Relaxed surfaces of HoRuGe (Pnma)

Miller indices refer to the conventional cell with roughly a = 7.0 Å, b = 4.4 Å, c = 7.2 Å. A slab's termination, or an adsorbate's site, needn't be the most stable one. Unless it was free, the lattice is the bulk crystal's, which may come from another functional.

A (010) slab (8 Ge, 8 Ho and 8 Ru atoms), relaxed in RPBE with the first 12 atoms held:
24
Lattice="7.0768 0 0 0 7.3022 0 0 0 21.9985" pbc="T T F"
Ge 2.181 0.794 6.361
Ge 5.72 2.858 6.361
Ho 3.378 5.08 6.472
Ho 6.916 5.873 6.472
Ru 4.661 0.558 6.591
Ru 1.123 3.093 6.591
Ho 0.095 1.405 8.639
Ho 3.634 2.246 8.639
Ru 5.98 4.113 8.639
Ge 1.435 4.431 8.639
Ge 4.973 6.522 8.639
Ru 2.442 6.84 8.639
Ge 2.053 0.791 10.82
Ge 5.592 2.86 10.82
Ru 4.588 0.455 10.938
Ru 1.049 3.196 10.938
Ho 3.402 5.072 10.875
Ho 6.94 5.881 10.875
Ru 5.886 4.187 12.889
Ru 2.348 6.766 12.889
Ho 0.073 1.417 12.998
Ho 3.611 2.234 12.998
Ge 1.279 4.484 13.172
Ge 4.818 6.469 13.172

A (010) slab with H added as an adsorbate (8 Ge, 1 H, 8 Ho and 8 Ru atoms), relaxed in RPBE with the first 12 atoms held:
25
Lattice="7.0768 0 0 0 7.3022 0 0 0 21.9985" pbc="T T F"
Ge 2.181 0.794 6.361
Ge 5.72 2.858 6.361
Ho 3.378 5.08 6.472
Ho 6.916 5.873 6.472
Ru 4.661 0.558 6.591
Ru 1.123 3.093 6.591
Ho 0.095 1.405 8.639
Ho 3.634 2.246 8.639
Ru 5.98 4.113 8.639
Ge 1.435 4.431 8.639
Ge 4.973 6.522 8.639
Ru 2.442 6.84 8.639
Ge 5.601 2.874 10.836
Ho 3.399 5.081 10.839
Ru 4.585 0.465 10.94
Ge 2.058 0.768 10.853
Ru 1.06 3.162 10.89
Ho 6.943 5.9 10.87
Ru 5.949 4.261 12.872
Ho 0.095 1.49 13.042
Ho 3.609 2.288 13.004
Ru 2.287 6.824 13.035
Ge 1.366 4.509 13.08
Ge 4.771 6.471 13.147
H 2.087 0.948 14.124

A (010) slab with H added as an adsorbate (8 Ge, 1 H, 8 Ho and 8 Ru atoms), relaxed in RPBE with the first 12 atoms held:
25
Lattice="7.0768 0 0 0 7.3022 0 0 0 21.9985" pbc="T T F"
Ge 2.181 0.794 6.361
Ge 5.72 2.858 6.361
Ho 3.378 5.08 6.472
Ho 6.916 5.873 6.472
Ru 4.661 0.558 6.591
Ru 1.123 3.093 6.591
Ho 0.095 1.405 8.639
Ho 3.634 2.246 8.639
Ru 5.98 4.113 8.639
Ge 1.435 4.431 8.639
Ge 4.973 6.522 8.639
Ru 2.442 6.84 8.639
Ge 2.072 0.811 10.832
Ge 5.615 2.846 10.823
Ho 3.425 5.042 10.835
Ho 6.953 5.908 10.844
Ru 4.599 0.437 10.945
Ru 1.079 3.212 10.958
Ru 5.954 4.206 12.853
Ho 0.044 1.379 13.024
Ho 3.582 2.314 13
Ru 2.391 6.963 13.001
Ge 1.328 4.601 13.128
Ge 4.814 6.432 13.152
H 1.377 0.009 14.329
